Relaxed crystal structures

Tl4NpO5 (I4/m), relaxed in r2SCAN:
{"group": "I4/m", "cell": {"a": 9.42, "c": 4.376}, "sites": [["Tl", "8h", 0.1979, 0.4103, 0], ["Np", "2a", 0, 0, 0], ["O", "2b", 0, 0, 0.5], ["O", "8h", 0.1447, 0.841, 0]]}

Tl3TcO5 (P63mc), relaxed in r2SCAN:
{"group": "P6_3mc", "cell": {"a": 8.11, "c": 6.46}, "sites": [["Tl", "6c", 0.1448, 0.8552, 0.25], ["Tc", "2b", "1/3", "2/3", 0.7049], ["O", "2a", 0, 0, 0.0149], ["O", "2b", "1/3", "2/3", 0.9694], ["O", "6c", 0.4487, 0.5513, 0.6143]]}

KNpO4 (P4/nmm), relaxed in r2SCAN:
{"group": "P4/nmm", "origin": 2, "cell": {"a": 4.246, "c": 10.682}, "sites": [["K", "2c", 0.25, 0.25, 0.8757], ["Np", "2c", 0.25, 0.25, 0.3083], ["O", "2c", 0.25, 0.25, 0.1324], ["O", "2c", 0.25, 0.25, 0.4735], ["O", "4f", 0.75, 0.25, 0.2937]]}

KNpO4 (I4mm), relaxed in r2SCAN:
{"group": "I4mm", "cell": {"a": 4.221, "c": 13.282}, "sites": [["K", "2a", 0, 0, 0.632], ["Np", "2a", 0, 0, -0.0341], ["O", "2a", 0, 0, 0.1041], ["O", "2a", 0, 0, 0.8304], ["O", "4b", 0, 0.5, -0.0252]]}

K3Np4O12 (P4mm), relaxed in r2SCAN:
{"group": "P4mm", "cell": {"a": 4.239, "c": 16.955}, "sites": [["K", "1b", 0.5, 0.5, 0.238], ["K", "1b", 0.5, 0.5, 0.4958], ["K", "1b", 0.5, 0.5, 0.7503], ["Np", "1a", 0, 0, 0.1169], ["Np", "1a", 0, 0, 0.3688], ["Np", "1a", 0, 0, 0.6219], ["Np", "1a", 0, 0, 0.874], ["O", "1a", 0, 0, -0.0008], ["O", "1a", 0, 0, 0.2379], ["O", "1a", 0, 0, 0.501], ["O", "1a", 0, 0, 0.7436], ["O", "2c", 0.5, 0, 0.124], ["O", "2c", 0.5, 0, 0.3701], ["O", "2c", 0.5, 0, 0.6214], ["O", "2c", 0.5, 0, 0.8659]]}

Tl4SiO4 (P-3), relaxed in r2SCAN:
{"group": "P-3", "cell": {"a": 6.301, "c": 10.909}, "sites": [["Tl", "2d", "1/3", "2/3", 0.0716], ["Tl", "6g", 0.343, 0.0233, 0.362], ["Si", "2c", 0, 0, 0.1488], ["O", "1a", 0, 0, 0], ["O", "1b", 0, 0, 0.5], ["O", "6g", 0.2159, 0.2641, 0.2016]]}

Tl3TcO5 (Pmma), relaxed in r2SCAN:
{"group": "Pmma", "cell": {"a": 5.851, "b": 5.701, "c": 10.372}, "sites": [["Tl", "2f", 0.25, 0.5, 0.6079], ["Tl", "2f", 0.25, 0.5, 0.118], ["Tl", "2e", 0.25, 0, 0.8757], ["Tc", "2e", 0.25, 0, 0.3107], ["O", "2e", 0.25, 0, 0.4739], ["O", "8l", 0.4637, 0.2196, 0.2585]]}

Cs2Np2O7 (C2/m), relaxed in r2SCAN:
{"group": "C2/m", "cell": {"a": 14.313, "b": 4.374, "c": 7.454, "beta": 113.56}, "sites": [["Cs", "4i", 0.4006, 0, 0.5975], ["Np", "4i", 0.1489, 0, -0.0087], ["O", "2a", 0, 0, 0], ["O", "4i", 0.3106, 0, 0.0031], ["O", "4i", 0.2033, 0, 0.2584], ["O", "4i", 0.0927, 0, 0.724]]}

Cs2Np2O7 (I4/mmm), relaxed in r2SCAN:
{"group": "I4/mmm", "cell": {"a": 4.228, "c": 23.647}, "sites": [["Cs", "4e", 0, 0, 0.3102], ["Np", "4e", 0, 0, 0.0863], ["O", "2a", 0, 0, 0], ["O", "4e", 0, 0, 0.1679], ["O", "8g", 0, 0.5, 0.0903]]}

Np2MoO7 (Cmcm), relaxed in r2SCAN:
{"group": "Cmcm", "cell": {"a": 5.475, "b": 20.807, "c": 5.447}, "sites": [["Np", "4c", 0, 0.5666, 0.25], ["Np", "4c", 0, 0.9357, 0.25], ["Mo", "4c", 0, 0.1612, 0.25], ["O", "4c", 0, 0.2419, 0.25], ["O", "8e", 0.2514, 0, 0], ["O", "16h", 0.2295, 0.1278, 0.0191]]}

Tl6Mo2O9 (Fm-3m), no spin, relaxed in r2SCAN:
{"group": "Fm-3m", "cell": {"a": 11.413}, "sites": [["Tl", "24e", 0.2369, 0, 0], ["Mo", "8c", 0.25, 0.25, 0.25], ["O", "4a", 0, 0, 0], ["O", "32f", 0.3397, 0.3397, 0.3397]]}

Tl3OsO5 (Pmma), relaxed in r2SCAN:
{"group": "Pmma", "cell": {"a": 5.836, "b": 5.716, "c": 10.423}, "sites": [["Tl", "2f", 0.25, 0.5, 0.6172], ["Tl", "2f", 0.25, 0.5, 0.1116], ["Tl", "2e", 0.25, 0, 0.8833], ["Os", "2e", 0.25, 0, 0.3116], ["O", "2e", 0.25, 0, 0.4746], ["O", "8l", 0.4636, 0.2183, 0.2554]]}
